Relaxed structures: P63/mmc Mo2GaC(0001) on I-42d CuAlTe2(103)

8 cells of Mo2GaC(0001) on 1 of CuAlTe2(103), with [11-20] along [010]; the film is strained by +2.6% and −1.2% in the plane and −0.9% along its normal. The learned potential PET-MAD placed the film on the substrate, for up to three pairs of terminations. DFT then relaxed up to 6 Å on each side of the interface, with the rest of the substrate held and the rest of the film rigid, and the same atoms of each slab alone.

The interface (12 Al, 16 C, 12 Cu, 16 Ga, 32 Mo and 24 Te atoms), relaxed in r2SCAN+rVV10:
112
Lattice="6.0173 0 0 -3.0086 10.8273 0 0 0 44.8" pbc="T T F"
Te 1.378 0.343 6.657
Te -1.577 6.945 7.55
Al -0.58 9.341 7.907
Te 4.505 2.772 8.527
Cu 0.205 0.694 8.879
Al -0.421 5.061 8.858
Te 1.544 9.521 9.43
Cu 3.125 7.452 9.733
Te 1.629 5.407 10.366
Al 3.04 3.161 10.652
Te 1.439 1.139 11.104
Al 0.028 9.921 11.528
Te -1.5 7.807 11.895
Cu 0 5.75 12.348
Te 4.566 3.67 12.763
Cu 0 1.59 13.178
Te 1.504 10.382 13.623
Al 3.009 8.258 14.009
Te 1.451 6.178 14.425
Al 3.009 4.098 14.84
Te 1.504 1.974 15.226
Cu 0 10.766 15.671
Te -1.451 8.686 16.087
Cu 0 6.606 16.502
Te 4.513 4.571 16.947
Al 0 2.446 17.333
Te 4.459 0.367 17.748
Al 3.009 9.114 18.164
Te 1.504 6.99 18.55
Cu 3.009 4.955 18.995
Te 1.558 2.875 19.41
Cu 3.009 0.795 19.825
Te -1.504 9.587 20.27
Al 0 7.463 20.656
Te 4.502 5.347 21
Al -0.072 3.188 21.461
Te 4.4 1.191 21.94
Cu 2.924 10.047 22.317
Te 1.6 7.872 22.72
Cu 3.033 5.784 22.99
Te 1.415 3.898 23.616
Te -1.282 10.191 24.134
Cu 1.386 6.168 25.113
Te -1.605 6.283 25.141
Al 1.561 1.756 25.197
Te 4.453 2.588 25.199
Al 0.818 8.774 25.154
Cu 2.502 10.77 25.218
Mo -1.545 9.981 27.229
Mo -0.062 1.782 27.348
Mo 1.461 4.457 27.349
Mo 4.469 4.512 27.281
Mo 2.986 7.142 27.292
Mo -0.071 7.187 27.255
Mo 2.992 1.821 27.391
Mo 1.465 9.913 27.384
C -0.043 5.396 28.426
C 2.972 5.412 28.437
C 1.463 8.106 28.41
C -1.552 8.155 28.368
C -0.066 10.795 28.428
C 1.454 2.682 28.495
C 4.489 2.718 28.533
C 3.007 10.799 28.459
Mo 1.474 0.865 29.639
Mo 4.475 0.876 29.638
Mo -0.032 3.615 29.629
Mo 2.966 3.62 29.623
Mo -1.54 6.34 29.617
Mo 1.449 6.319 29.585
Mo -0.063 9 29.602
Mo 2.983 8.996 29.595
Ga -0.041 1.825 31.693
Ga 2.968 1.825 31.693
Ga 1.463 4.532 31.693
Ga 4.472 4.532 31.693
Ga -0.041 7.239 31.693
Ga 2.968 7.239 31.693
Ga -1.545 9.946 31.693
Ga 1.463 9.946 31.693
Mo 1.465 0.902 33.774
Mo 4.473 0.902 33.774
Mo -0.039 3.609 33.774
Mo 2.969 3.609 33.774
Mo -1.544 6.316 33.774
Mo 1.465 6.316 33.774
Mo -0.039 9.023 33.774
Mo 2.969 9.023 33.774
C 1.463 2.694 34.944
C 4.471 2.694 34.944
C -0.042 5.401 34.944
C 2.967 5.401 34.944
C -1.546 8.108 34.944
C 1.462 8.108 34.944
C -0.042 10.815 34.944
C 2.967 10.815 34.944
Mo -0.04 1.779 36.096
Mo 2.969 1.779 36.096
Mo 1.464 4.485 36.096
Mo 4.473 4.485 36.096
Mo -0.04 7.192 36.096
Mo 2.969 7.192 36.096
Mo -1.544 9.899 36.096
Mo 1.465 9.899 36.096
Ga 1.466 0.876 38.172
Ga 4.475 0.876 38.172
Ga -0.038 3.583 38.172
Ga 2.971 3.583 38.172
Ga -1.542 6.29 38.172
Ga 1.466 6.29 38.172
Ga -0.038 8.997 38.172
Ga 2.971 8.997 38.172

The slab of I-42d CuAlTe2(103) alone (12 Al, 12 Cu and 24 Te atoms), relaxed in r2SCAN+rVV10:
48
Lattice="6.0173 0 0 -3.0086 10.8273 0 0 0 33.6" pbc="T T F"
Te 1.378 0.343 7.033
Te -1.577 6.945 7.925
Al -0.58 9.341 8.282
Te 4.505 2.772 8.902
Al -0.421 5.061 9.234
Cu 0.205 0.694 9.255
Te 1.544 9.521 9.805
Cu 3.125 7.452 10.109
Te 1.629 5.407 10.741
Al 3.04 3.161 11.028
Te 1.439 1.139 11.479
Al 0.028 9.921 11.904
Te -1.5 7.807 12.27
Cu 0 5.75 12.723
Te 4.566 3.67 13.139
Cu 0 1.59 13.554
Te 1.504 10.382 13.999
Al 3.009 8.258 14.385
Te 1.451 6.178 14.8
Al 3.009 4.098 15.216
Te 1.504 1.974 15.602
Cu 0 10.766 16.047
Te -1.451 8.686 16.462
Cu 0 6.606 16.878
Te 4.513 4.571 17.323
Al 0 2.446 17.708
Te 4.459 0.367 18.124
Al 3.009 9.114 18.539
Te 1.504 6.99 18.925
Cu 3.009 4.955 19.37
Te 1.558 2.875 19.786
Cu 3.009 0.795 20.201
Te -1.504 9.587 20.646
Al 0 7.463 21.032
Te 4.461 5.396 21.452
Al 0.047 3.34 21.892
Te 4.513 1.218 22.214
Cu 3.092 10.107 22.866
Te 1.578 7.908 23.103
Cu 3.285 5.954 23.685
Te 1.623 3.805 23.933
Al 3.079 1.621 24.505
Al -0.601 7.955 24.539
Cu -0.328 1.387 24.563
Te -1.504 10.357 25.026
Cu -0.471 3.909 25.362
Te -1.58 6.136 25.948
Te 4.409 2.038 26.641

The strained slab of P63/mmc Mo2GaC(0001) alone (16 C, 16 Ga and 32 Mo atoms), relaxed in r2SCAN+rVV10:
64
Lattice="6.0173 0 0 -3.0086 10.8273 0 0 0 24" pbc="T T F"
Mo -0.044 1.783 6.603
Mo 2.965 1.783 6.604
Mo 1.461 4.499 6.602
Mo 4.47 4.5 6.602
Mo -0.044 7.195 6.602
Mo 2.965 7.195 6.602
Mo -1.547 9.914 6.602
Mo 1.461 9.914 6.602
C 1.465 2.7 7.678
C 4.473 2.7 7.678
C -0.04 5.403 7.688
C 2.969 5.404 7.688
C -1.544 8.113 7.677
C 1.465 8.113 7.677
C -0.04 10.818 7.688
C 2.969 10.817 7.688
Mo 1.468 0.892 8.876
Mo 4.477 0.892 8.876
Mo -0.036 3.593 8.873
Mo 2.972 3.593 8.873
Mo -1.54 6.305 8.876
Mo 1.468 6.305 8.876
Mo -0.036 9.006 8.871
Mo 2.972 9.006 8.871
Ga -0.042 1.821 10.945
Ga 2.966 1.821 10.945
Ga 1.462 4.528 10.945
Ga 4.471 4.528 10.945
Ga -0.042 7.235 10.945
Ga 2.966 7.235 10.945
Ga -1.547 9.941 10.945
Ga 1.462 9.941 10.945
Mo 1.463 0.898 13.026
Mo 4.472 0.898 13.026
Mo -0.041 3.605 13.026
Mo 2.968 3.605 13.026
Mo -1.545 6.312 13.026
Mo 1.463 6.312 13.026
Mo -0.041 9.019 13.026
Mo 2.968 9.019 13.026
C 1.461 2.69 14.196
C 4.47 2.69 14.196
C -0.043 5.397 14.196
C 2.965 5.397 14.196
C -1.548 8.104 14.196
C 1.461 8.104 14.196
C -0.043 10.81 14.196
C 2.965 10.81 14.196
Mo -0.041 1.774 15.348
Mo 2.967 1.774 15.348
Mo 1.463 4.481 15.348
Mo 4.472 4.481 15.348
Mo -0.041 7.188 15.348
Mo 2.967 7.188 15.348
Mo -1.546 9.895 15.348
Mo 1.463 9.895 15.348
Ga 1.465 0.872 17.424
Ga 4.473 0.872 17.424
Ga -0.039 3.579 17.424
Ga 2.969 3.579 17.424
Ga -1.544 6.286 17.424
Ga 1.465 6.286 17.424
Ga -0.039 8.993 17.424
Ga 2.969 8.993 17.424

The interface (12 Al, 16 C, 12 Cu, 16 Ga, 32 Mo and 24 Te atoms), relaxed in r2SCAN+rVV10:
112
Lattice="6.0173 0 0 -3.0086 10.8273 0 0 0 44.8" pbc="T T F"
Te 1.397 9.537 6.611
Te 1.445 5.44 7.202
Cu 2.523 7.644 7.875
Te 1.476 1.235 8.115
Al 2.328 3.642 8.709
Al 0.044 9.999 8.716
Cu 2.894 10.008 8.654
Te -1.38 7.777 9.289
Cu 0.356 5.501 9.495
Te 4.558 3.654 10.081
Cu 0.112 1.483 10.305
Te 1.502 10.383 10.946
Al 3.035 8.252 11.299
Te 1.451 6.178 11.732
Al 3.009 4.098 12.148
Te 1.504 1.974 12.534
Cu 0 10.766 12.979
Te -1.451 8.686 13.394
Cu 0 6.606 13.81
Te 4.513 4.571 14.255
Al 0 2.446 14.641
Te 4.459 0.367 15.056
Al 3.009 9.114 15.472
Te 1.504 6.99 15.857
Cu 3.009 4.955 16.302
Te 1.558 2.875 16.718
Cu 3.009 0.795 17.133
Te -1.504 9.587 17.578
Al 0 7.463 17.964
Te 4.459 5.383 18.38
Al 0 3.303 18.795
Te 4.513 1.179 19.181
Cu 3.009 9.971 19.626
Te 1.558 7.891 20.041
Cu 3.059 5.853 20.505
Te 1.529 3.807 20.897
Al 2.976 1.644 21.238
Te -1.507 10.331 21.602
Al 0.038 8.231 22.196
Te -1.539 6.211 22.657
Cu 0.023 4.223 22.91
Te 4.591 2.098 23.239
Cu 2.719 10.672 23.435
Te 1.583 8.588 24.353
Al 3.66 7.035 25.127
Te 1.366 4.679 25.179
Te -1.451 10.354 25.275
Al 3.261 2.11 25.481
Mo 2.972 5.701 27.333
Mo -1.521 8.485 27.326
Mo 1.488 8.451 27.323
Mo 2.968 0.334 27.448
Mo 1.539 3.081 27.422
Mo 0.05 5.661 27.364
Mo 0.068 0.287 27.452
Mo 4.516 2.971 27.544
C -1.492 6.627 28.423
C 1.502 6.665 28.439
C 0.011 9.313 28.518
C 3.005 9.308 28.495
C 1.515 1.228 28.572
C 4.534 1.184 28.558
C 3.014 3.925 28.562
C 0.02 3.966 28.582
Mo -0.008 7.526 29.64
Mo 3.011 7.514 29.63
Mo 0.023 2.116 29.722
Mo 1.524 4.872 29.712
Mo 4.512 4.884 29.692
Mo -1.499 10.211 29.742
Mo 1.513 10.209 29.68
Mo 3.017 2.106 29.752
Ga 0.008 0.344 31.768
Ga 3.017 0.344 31.768
Ga 1.512 3.051 31.768
Ga 4.521 3.051 31.768
Ga 0.008 5.758 31.768
Ga 3.017 5.758 31.768
Ga -1.496 8.465 31.768
Ga 1.513 8.465 31.768
Mo 0.01 2.128 33.848
Mo 3.018 2.128 33.848
Mo 1.514 4.835 33.848
Mo 4.522 4.835 33.848
Mo 0.01 7.542 33.848
Mo 3.018 7.542 33.848
Mo -1.495 10.249 33.848
Mo 1.514 10.249 33.848
C 1.512 1.213 35.018
C 4.52 1.213 35.018
C 0.007 3.92 35.018
C 3.016 3.92 35.018
C -1.497 6.627 35.018
C 1.512 6.627 35.018
C 0.007 9.334 35.018
C 3.016 9.334 35.018
Mo 0.009 0.298 36.17
Mo 3.018 0.298 36.17
Mo 1.514 3.004 36.17
Mo 4.522 3.004 36.17
Mo 0.009 5.711 36.17
Mo 3.018 5.711 36.17
Mo -1.495 8.418 36.17
Mo 1.514 8.418 36.17
Ga 0.011 2.102 38.247
Ga 3.02 2.102 38.247
Ga 1.516 4.809 38.247
Ga 4.524 4.809 38.247
Ga 0.011 7.516 38.247
Ga 3.02 7.516 38.247
Ga -1.493 10.223 38.247
Ga 1.516 10.223 38.247

The slab of I-42d CuAlTe2(103) alone (12 Al, 12 Cu and 24 Te atoms), relaxed in r2SCAN+rVV10:
48
Lattice="6.0173 0 0 -3.0086 10.8273 0 0 0 33.6" pbc="T T F"
Te 1.397 9.537 7.023
Te 1.445 5.44 7.613
Cu 2.523 7.644 8.287
Te 1.476 1.235 8.526
Al 2.328 3.642 9.121
Al 0.044 9.999 9.127
Cu 2.894 10.008 9.066
Te -1.38 7.777 9.701
Cu 0.356 5.501 9.906
Te 4.558 3.654 10.492
Cu 0.112 1.483 10.717
Te 1.502 10.383 11.358
Al 3.035 8.252 11.711
Te 1.451 6.178 12.144
Al 3.009 4.098 12.559
Te 1.504 1.974 12.945
Cu 0 10.766 13.39
Te -1.451 8.686 13.806
Cu 0 6.606 14.221
Te 4.513 4.571 14.666
Al 0 2.446 15.052
Te 4.459 0.367 15.467
Al 3.009 9.114 15.883
Te 1.504 6.99 16.269
Cu 3.009 4.955 16.714
Te 1.558 2.875 17.129
Cu 3.009 0.795 17.545
Te -1.504 9.587 17.99
Al 0 7.463 18.375
Te 4.459 5.383 18.791
Al 0 3.303 19.206
Te 4.513 1.179 19.592
Cu 3.009 9.971 20.037
Te 1.558 7.891 20.453
Cu 3.018 5.812 20.904
Te 1.511 3.759 21.331
Al 3.044 1.644 21.701
Te -1.575 10.428 22.113
Al 0.043 8.415 22.57
Te -1.368 6.158 22.866
Cu 0.096 4.102 23.482
Te 4.558 2.035 23.802
Cu 0.224 0.035 24.348
Al 2.579 6.494 24.343
Te 1.519 8.799 24.697
Al 2.407 2.196 25.3
Te 1.428 4.603 25.653
Te 1.367 0.388 26.58
